Relaxed structures from a DFT study of one Al atom on free-standing monolayer 1H-WS2 with two S vacancies, one in each face and as close as they can be

They can include metastable forms and reference structures, such as a clean host or a free molecule. Learned potentials proposed many of the starting structures, and made any amorphous part.

A slab (AlS52W27, net moment 1 μB), relaxed in r2SCAN+rVV10:
80
Lattice="14.2655 8.2362 0 -14.2655 8.2362 0 0 0 17" pbc="T T F"
S -4.745 2.738 6.659
S -1.542 2.673 6.674
S 1.54 2.673 6.674
S 4.742 2.738 6.659
S -9.538 5.506 6.671
S -6.346 5.492 6.659
S -3.162 5.471 6.659
S -0.001 5.46 6.671
S 3.16 5.471 6.659
S 6.344 5.492 6.659
S 9.536 5.506 6.671
S -11.181 8.234 6.674
S -7.948 8.238 6.659
S -4.756 8.236 6.658
S -1.585 8.232 6.659
S 1.582 8.232 6.659
S 4.754 8.236 6.658
S 7.945 8.238 6.659
S 11.178 8.234 6.674
S -6.338 10.985 6.659
S -3.159 10.999 6.659
S -0.001 10.995 6.659
S 3.157 10.999 6.659
S 6.336 10.985 6.659
S -1.546 13.801 6.674
S 1.544 13.801 6.674
W -3.157 3.637 8.222
W -0.001 3.619 8.241
W 3.155 3.637 8.222
W -6.339 3.659 8.22
W 6.337 3.659 8.22
W -11.133 6.427 8.241
W -7.936 6.41 8.223
W -4.753 6.399 8.218
W -1.585 6.396 8.222
W 1.582 6.396 8.222
W 4.75 6.4 8.218
W 7.934 6.41 8.222
W 11.13 6.427 8.241
W -9.539 9.151 8.222
W -6.349 9.151 8.218
W -3.168 9.158 8.218
W -0.001 9.154 8.219
W 3.165 9.158 8.219
W 6.346 9.151 8.219
W 9.536 9.151 8.222
W -4.748 11.903 8.222
W -1.573 11.92 8.222
W 1.571 11.92 8.222
W 4.746 11.903 8.223
W -1.492 0.861 8.252
W 1.49 0.861 8.253
W -0.002 14.75 8.252
S -4.75 2.742 9.78
S -1.57 2.687 9.804
S 1.568 2.688 9.805
S 4.748 2.742 9.78
S -9.523 5.497 9.786
S -6.343 5.491 9.781
S -3.167 5.475 9.782
S -0.001 5.478 9.786
S 3.165 5.475 9.782
S 6.34 5.491 9.781
S 9.521 5.497 9.786
S -7.942 8.241 9.782
S -4.756 8.236 9.777
S -1.586 8.235 9.78
S 1.583 8.235 9.781
S 4.754 8.236 9.777
S 7.939 8.24 9.782
S -11.154 8.251 9.805
S 11.152 8.251 9.804
S -6.34 10.982 9.781
S -3.16 10.992 9.782
S -0.001 10.988 9.78
S 3.157 10.993 9.782
S 6.338 10.982 9.781
S -1.545 13.769 9.804
S 1.542 13.77 9.804
Al -0.003 16.469 10.342

A slab (AlS52W27, net moment 1 μB), relaxed in r2SCAN+rVV10:
80
Lattice="14.2655 8.2362 0 -14.2655 8.2362 0 0 0 17" pbc="T T F"
S -1.545 2.692 6.371
S 1.538 2.686 6.374
S -4.74 2.758 6.379
S 4.735 2.756 6.381
S -9.541 5.527 6.381
S -6.352 5.514 6.379
S -3.169 5.494 6.374
S -0.002 5.502 6.371
S 3.165 5.49 6.375
S 6.349 5.513 6.38
S 9.541 5.529 6.382
S -11.23 8.268 6.386
S -7.97 8.264 6.381
S -4.769 8.259 6.378
S -1.592 8.254 6.371
S 1.589 8.253 6.371
S 4.766 8.256 6.378
S 7.967 8.263 6.381
S 11.226 8.27 6.386
S -6.344 11.006 6.379
S -3.163 11.016 6.371
S -0.001 11.005 6.365
S 3.161 11.014 6.37
S 6.342 11.005 6.378
S -1.535 13.808 6.365
S 1.537 13.804 6.364
W -1.375 0.907 7.934
W 1.366 0.894 7.936
W -6.336 3.681 7.94
W -3.152 3.658 7.937
W -0.003 3.66 7.937
W 3.146 3.654 7.938
W 6.333 3.68 7.941
W -11.155 6.442 7.937
W -7.949 6.432 7.94
W -4.758 6.422 7.937
W -1.587 6.419 7.933
W 1.583 6.418 7.934
W 4.754 6.42 7.937
W 7.947 6.432 7.94
W 11.155 6.446 7.937
W -9.572 9.173 7.94
W -6.362 9.173 7.939
W -3.173 9.179 7.933
W -0.001 9.171 7.93
W 3.171 9.177 7.933
W 6.359 9.172 7.938
W 9.568 9.174 7.939
W -4.746 11.927 7.936
W -1.568 11.938 7.926
W 1.567 11.936 7.925
W 4.744 11.925 7.936
W 0.007 14.784 7.912
S -1.54 2.702 9.505
S 1.532 2.696 9.504
S -4.739 2.761 9.497
S 4.735 2.759 9.498
S -9.544 5.524 9.495
S -6.35 5.515 9.498
S -3.167 5.497 9.497
S -0.002 5.505 9.497
S 3.162 5.494 9.497
S 6.347 5.514 9.499
S 9.544 5.527 9.495
S -11.24 8.271 9.49
S -7.968 8.263 9.499
S -4.764 8.26 9.495
S -1.589 8.256 9.492
S 1.586 8.255 9.492
S 4.762 8.258 9.495
S 7.965 8.263 9.498
S 11.237 8.275 9.488
S -6.341 11.007 9.498
S -3.155 11.018 9.493
S -0.001 11.007 9.487
S 3.154 11.016 9.493
S 6.338 11.005 9.498
S -1.515 13.807 9.489
S 1.518 13.803 9.491
Al 0.009 0.068 10.636
